Relaxed structures from a DFT study of these cases:
- Mo (Im-3m)
- pseudomorphic Mo on Al(111)

They can include metastable forms and reference structures, such as a clean host or a free molecule. Learned potentials proposed many of the starting structures, and made any amorphous part.

Whole layers (Al8Mo), relaxed in r2SCAN+rVV10 with the first 2 atoms held:
9
Lattice="2.821 0 0 1.4105 2.4431 0 0 0 38.1" pbc="T T F"
Al 1.41 0.814 2
Al 2.821 1.629 4.303
Al 1.411 2.443 6.607
Al 1.41 0.814 8.919
Al 2.821 1.628 11.226
Al 1.411 2.442 13.543
Al 1.411 0.813 15.843
Al 2.821 1.627 18.158
Mo 1.41 2.441 20.317

Whole layers (Al8Mo), relaxed in r2SCAN+rVV10 with the first 2 atoms held:
9
Lattice="2.821 0 0 1.4105 2.4431 0 0 0 38.1" pbc="T T F"
Al 1.41 0.814 2
Al 2.821 1.629 4.303
Al 0 0 6.604
Al 1.411 0.815 8.916
Al 2.821 1.63 11.219
Al 2.821 0.001 13.532
Al 1.411 0.816 15.838
Al 2.821 1.631 18.161
Mo 1.41 0.818 20.315

Whole layers (Al8Mo), relaxed in PBEsol with the first 2 atoms held:
9
Lattice="2.8386 0 0 1.4193 2.4583 0 0 0 38.337" pbc="T T F"
Al 1.419 0.819 2.012
Al 2.839 1.639 4.33
Al 0 0 6.643
Al 1.419 0.819 8.964
Al 2.839 1.639 11.283
Al 1.419 2.458 13.612
Al 1.419 0.819 15.916
Al 2.839 1.638 18.235
Mo 1.419 2.458 20.371

Whole layers (Al8Mo), relaxed in rev-vdW-DF2 with the first 2 atoms held:
9
Lattice="2.8594 0 0 1.4297 2.4763 0 0 0 38.6185" pbc="T T F"
Al 1.43 0.826 2.027
Al 2.859 1.651 4.362
Al 0 0 6.686
Al 1.43 0.825 9.02
Al 2.859 1.651 11.356
Al 0 0 13.701
Al 1.43 0.825 16.014
Al 2.859 1.651 18.338
Mo 0 0 20.481

Whole layers (Al8Mo), relaxed in RPBE with the first 2 atoms held:
9
Lattice="2.8748 0 0 1.4374 2.4897 0 0 0 38.8269" pbc="T T F"
Al 1.437 0.83 2.038
Al 2.875 1.66 4.385
Al 2.875 0.002 6.726
Al 1.437 0.833 9.077
Al 2.875 1.664 11.428
Al 2.875 0.006 13.787
Al 1.437 0.837 16.12
Al 2.875 1.668 18.466
Mo 2.875 0.009 20.629

Whole layers (Al8Mo2), relaxed in r2SCAN+rVV10 with the first 2 atoms held:
10
Lattice="2.821 0 0 1.4105 2.4431 0 0 0 38.1" pbc="T T F"
Al 1.41 0.814 2
Al 2.821 1.629 4.303
Al 1.411 2.435 6.602
Al 1.411 0.805 8.913
Al 2.821 1.619 11.216
Al 1.411 2.439 13.527
Al 1.41 0.81 15.815
Al 2.821 1.624 18.131
Mo 1.41 2.434 20.355
Mo 2.821 2.413 22.499

Whole layers (Al8Mo2), relaxed in r2SCAN+rVV10 with the first 2 atoms held:
10
Lattice="2.821 0 0 1.4105 2.4431 0 0 0 38.1" pbc="T T F"
Al 1.41 0.814 2
Al 2.821 1.629 4.303
Al 2.821 0.01 6.601
Al 1.411 0.831 8.911
Al 2.821 1.647 11.211
Al 2.821 0.007 13.523
Al 1.41 0.827 15.81
Al 2.821 1.63 18.127
Mo 1.41 2.418 20.351
Mo 2.821 1.034 22.56

Whole layers (Al8Mo2), relaxed in r2SCAN+rVV10 with the first 2 atoms held:
10
Lattice="2.821 0 0 1.4105 2.4431 0 0 0 38.1" pbc="T T F"
Al 1.41 0.814 2
Al 2.821 1.629 4.303
Al 1.411 2.441 6.601
Al 1.412 0.815 8.911
Al 2.825 1.634 11.213
Al 0.008 0.013 13.524
Al 1.413 0.831 15.813
Al 2.831 1.651 18.127
Mo 2.836 0.038 20.357
Mo 1.697 0.014 22.537

Whole layers (Al8Mo2), relaxed in PBEsol with the first 2 atoms held:
10
Lattice="2.8386 0 0 1.4193 2.4583 0 0 0 38.337" pbc="T T F"
Al 1.419 0.819 2.012
Al 2.839 1.639 4.33
Al 1.416 2.453 6.635
Al 1.415 0.816 8.954
Al 2.834 1.64 11.268
Al 2.836 0.01 13.588
Al 1.41 0.831 15.882
Al 2.838 1.652 18.204
Mo 2.844 0.035 20.417
Mo 1.651 0.011 22.534

Whole layers (Al8Mo2), relaxed in rev-vdW-DF2 with the first 2 atoms held:
10
Lattice="2.8594 0 0 1.4297 2.4763 0 0 0 38.6185" pbc="T T F"
Al 1.43 0.826 2.027
Al 2.859 1.651 4.362
Al 1.431 2.472 6.68
Al 1.436 0.825 9.014
Al 2.87 1.656 11.344
Al 0.019 0.015 13.679
Al 1.44 0.841 15.982
Al 2.883 1.669 18.311
Mo 0.027 0.044 20.533
Mo 1.694 0.016 22.662

Whole layers (Al8Mo2), relaxed in RPBE with the first 2 atoms held:
10
Lattice="2.8748 0 0 1.4374 2.4897 0 0 0 38.8269" pbc="T T F"
Al 1.437 0.83 2.038
Al 2.875 1.66 4.385
Al 1.436 2.486 6.719
Al 1.439 0.829 9.067
Al 2.878 1.664 11.412
Al 0.008 0.012 13.761
Al 1.437 0.844 16.082
Al 2.885 1.676 18.431
Mo 2.886 0.04 20.678
Mo 1.686 0.018 22.821

Whole layers (Al8Mo3), relaxed in r2SCAN+rVV10 with the first 2 atoms held:
11
Lattice="2.821 0 0 1.4105 2.4431 0 0 0 38.1" pbc="T T F"
Al 1.41 0.814 2
Al 2.821 1.629 4.303
Al 1.407 2.434 6.602
Al 1.404 0.804 8.914
Al 2.811 1.617 11.214
Al 4.218 2.438 13.529
Al 1.395 0.817 15.815
Al 2.802 1.64 18.136
Mo 4.212 2.41 20.349
Mo 2.8 2.382 22.599
Mo 1.388 2.368 24.747

Whole layers (Al8Mo3), relaxed in PBEsol with the first 2 atoms held:
11
Lattice="2.8386 0 0 1.4193 2.4583 0 0 0 38.337" pbc="T T F"
Al 1.419 0.819 2.012
Al 2.839 1.639 4.33
Al 1.419 2.447 6.636
Al 1.419 0.806 8.958
Al 2.839 1.622 11.27
Al 1.419 2.448 13.594
Al 1.419 0.816 15.887
Al 2.839 1.643 18.213
Mo 1.419 2.433 20.407
Mo 2.839 2.39 22.623
Mo 1.419 2.367 24.73

Whole layers (Al8Mo3), relaxed in rev-vdW-DF2 with the first 2 atoms held:
11
Lattice="2.8594 0 0 1.4297 2.4763 0 0 0 38.6185" pbc="T T F"
Al 1.43 0.826 2.027
Al 2.859 1.651 4.362
Al 1.43 2.463 6.682
Al 1.43 0.808 9.021
Al 2.859 1.629 11.35
Al 1.43 2.46 13.69
Al 1.43 0.817 15.995
Al 2.859 1.653 18.329
Mo 1.43 2.452 20.531
Mo 2.859 2.409 22.758
Mo 1.43 2.385 24.875

Whole layers (Al8Mo3), relaxed in RPBE with the first 2 atoms held:
11
Lattice="2.8748 0 0 1.4374 2.4897 0 0 0 38.8269" pbc="T T F"
Al 1.437 0.83 2.038
Al 2.875 1.66 4.385
Al 1.44 2.479 6.719
Al 1.443 0.819 9.069
Al 2.884 1.647 11.41
Al 1.449 2.486 13.763
Al 1.451 0.834 16.082
Al 2.891 1.677 18.435
Mo 1.454 2.479 20.659
Mo 2.893 2.442 22.914
Mo 1.456 2.423 25.046

Whole layers (Al8Mo), relaxed in r2SCAN+rVV10 with the first 2 atoms held:
9
Lattice="2.821 0 0 1.4105 2.4431 0 0 0 38.1" pbc="T T F"
Al 1.41 0.814 2
Al 2.821 1.629 4.303
Al 0 0 6.581
Al 1.41 0.815 8.872
Al 2.821 1.629 11.174
Al 2.821 0.001 13.455
Al 1.41 0.815 15.758
Mo 2.821 1.63 17.945
Al 2.821 0.001 20.187

Whole layers (Al8Mo), relaxed in r2SCAN+rVV10 with the first 2 atoms held:
9
Lattice="2.821 0 0 1.4105 2.4431 0 0 0 38.1" pbc="T T F"
Al 1.41 0.814 2
Al 2.821 1.629 4.303
Al 2.821 0.002 6.583
Al 1.411 0.818 8.873
Al 2.821 1.634 11.179
Al 2.821 0.007 13.457
Al 1.411 0.823 15.767
Mo 2.821 1.639 17.95
Al 1.41 0.824 20.19

Whole layers (Al8Mo), relaxed in PBEsol with the first 2 atoms held:
9
Lattice="2.8386 0 0 1.4193 2.4583 0 0 0 38.337" pbc="T T F"
Al 1.419 0.819 2.012
Al 2.839 1.639 4.33
Al 1.419 2.458 6.616
Al 1.419 0.819 8.916
Al 2.838 1.638 11.233
Al 1.419 2.457 13.518
Al 1.419 0.818 15.832
Mo 2.838 1.638 17.99
Al 1.419 2.457 20.204

Whole layers (Al8Mo), relaxed in rev-vdW-DF2 with the first 2 atoms held:
9
Lattice="2.8594 0 0 1.4297 2.4763 0 0 0 38.6185" pbc="T T F"
Al 1.43 0.826 2.027
Al 2.859 1.651 4.362
Al 2.859 0.001 6.658
Al 1.43 0.827 8.971
Al 2.859 1.653 11.305
Al 2.859 0.004 13.598
Al 1.43 0.831 15.915
Mo 2.859 1.657 18.079
Al 2.859 0.006 20.308

Whole layers (Al8Mo), relaxed in RPBE with the first 2 atoms held:
9
Lattice="2.8748 0 0 1.4374 2.4897 0 0 0 38.8269" pbc="T T F"
Al 1.437 0.83 2.038
Al 2.875 1.66 4.385
Al 0 0 6.696
Al 1.437 0.83 9.024
Al 2.875 1.66 11.369
Al 0 0 13.68
Al 1.437 0.83 16.015
Mo 2.875 1.66 18.202
Al 1.437 2.489 20.454
